Relaxed structures: Fm-3m CaSe(100) on P21/c As2Se3(010)

3 cells of CaSe(100) on 1 of As2Se3(010), with [011] along [100]; the film is strained by +2.9% and −3.5% in the plane and +0.2% along its normal. The learned potential PET-MAD placed the film on the substrate, for up to three pairs of terminations. DFT then relaxed up to 6 Å on each side of the interface, with the rest of the substrate held and the rest of the film rigid, and the same atoms of each slab alone.

The interface (20 As, 21 Ca and 51 Se atoms), relaxed in r2SCAN+rVV10:
92
Lattice="4.3063 0 0 -0.1093 12.1222 0 0 0 57.6" pbc="T T F"
Se 2.314 10.37 6.977
Se 2.379 4.961 7.133
As 3.853 12.05 7.827
As 3.94 3.297 7.969
Se 0.331 7.639 8.026
Se 2.532 1.573 8.966
As 1.745 9.346 9.06
As 1.745 6.024 9.179
Se 0.171 11.004 9.885
Se 0.216 4.325 10.062
Se 4.123 7.921 11.961
Se 4.177 1.185 12.246
As 2.615 6.195 12.809
As 2.608 2.859 13.027
Se 1.805 10.65 13.074
Se 4.013 4.589 14.034
As 0.4 8.92 14.081
As 0.517 0.134 14.299
Se 1.97 7.246 14.862
Se 2.025 1.86 15.146
Se 2.172 10.262 16.953
Se 2.227 4.877 17.237
As 3.68 11.988 17.8
As 3.797 3.203 18.018
Se 0.184 7.533 18.065
Se 2.391 1.472 19.025
As 1.589 9.264 19.071
As 1.582 5.927 19.29
Se 0.02 10.938 19.852
Se 0.074 4.201 20.137
Se 4.123 7.921 21.943
Se 4.177 1.185 22.228
As 2.615 6.195 22.791
As 2.608 2.859 23.009
Se 1.805 10.65 23.056
Se 4.013 4.589 24.016
As 0.4 8.92 24.062
As 0.517 0.134 24.281
Se 1.97 7.246 24.843
Se 2.025 1.86 25.128
Se 2.364 10.172 27.101
Se 2.423 4.954 27.244
As 3.979 3.207 27.84
As 3.866 11.962 27.773
Se 0.393 7.544 28.415
Se 2.601 1.493 28.927
As 1.826 9.312 29.31
As 1.858 5.829 29.418
Se 0.276 11.088 29.912
Se 0.335 4.037 30.015
Se 1.483 5.523 32.824
Se 1.45 9.522 32.754
Se 1.518 1.461 32.86
Ca 3.644 3.451 32.889
Ca 3.619 7.519 32.878
Ca 3.572 11.597 32.855
Ca 1.517 1.458 35.775
Se 3.652 3.49 35.804
Ca 1.48 5.499 35.785
Se 3.616 7.527 35.781
Ca 1.444 9.547 35.765
Se 3.58 11.549 35.786
Se 1.518 1.461 38.738
Ca 3.653 3.481 38.738
Se 1.482 5.502 38.738
Ca 3.617 7.522 38.738
Se 1.445 9.542 38.738
Ca 3.58 11.563 38.738
Ca 1.518 1.461 41.704
Se 3.653 3.481 41.704
Ca 1.482 5.502 41.704
Se 3.617 7.522 41.704
Ca 1.445 9.542 41.704
Se 3.58 11.563 41.704
Se 1.518 1.461 44.671
Ca 3.653 3.481 44.671
Se 1.482 5.502 44.671
Ca 3.617 7.522 44.671
Se 1.445 9.542 44.671
Ca 3.58 11.563 44.671
Ca 1.518 1.46 47.65
Se 3.652 3.481 47.606
Ca 1.482 5.501 47.65
Se 3.615 7.522 47.606
Ca 1.446 9.542 47.65
Se 3.579 11.562 47.606
Ca 3.653 3.481 50.502
Ca 3.616 7.521 50.502
Ca 3.58 11.562 50.502
Se 1.518 1.46 50.616
Se 1.482 5.501 50.616
Se 1.445 9.541 50.616

The strained slab of Fm-3m CaSe(100) alone (21 Ca and 21 Se atoms), relaxed in r2SCAN+rVV10:
42
Lattice="4.3063 0 0 -0.1093 12.1222 0 0 0 32" pbc="T T F"
Se 1.53 1.456 7.089
Se 1.494 5.497 7.088
Se 1.456 9.538 7.087
Ca 3.664 3.476 7.201
Ca 3.629 7.518 7.202
Ca 3.591 11.557 7.203
Ca 1.529 1.459 10.055
Se 3.663 3.48 10.097
Ca 1.49 5.5 10.054
Se 3.627 7.519 10.098
Ca 1.458 9.539 10.056
Se 3.591 11.559 10.098
Se 1.531 1.46 13.034
Ca 3.666 3.481 13.034
Se 1.495 5.501 13.034
Ca 3.63 7.521 13.034
Se 1.458 9.542 13.034
Ca 3.593 11.562 13.034
Ca 1.531 1.46 16.001
Se 3.666 3.481 16.001
Ca 1.495 5.501 16.001
Se 3.63 7.521 16.001
Ca 1.458 9.542 16.001
Se 3.593 11.562 16.001
Se 1.531 1.46 18.967
Ca 3.666 3.481 18.967
Se 1.495 5.501 18.967
Ca 3.63 7.521 18.967
Se 1.458 9.542 18.967
Ca 3.593 11.562 18.967
Ca 1.531 1.46 21.946
Se 3.665 3.48 21.902
Ca 1.495 5.5 21.946
Se 3.628 7.521 21.902
Ca 1.458 9.541 21.946
Se 3.592 11.562 21.902
Ca 3.666 3.48 24.799
Ca 3.629 7.52 24.799
Ca 3.593 11.561 24.799
Se 1.531 1.459 24.913
Se 1.494 5.5 24.913
Se 1.458 9.541 24.913
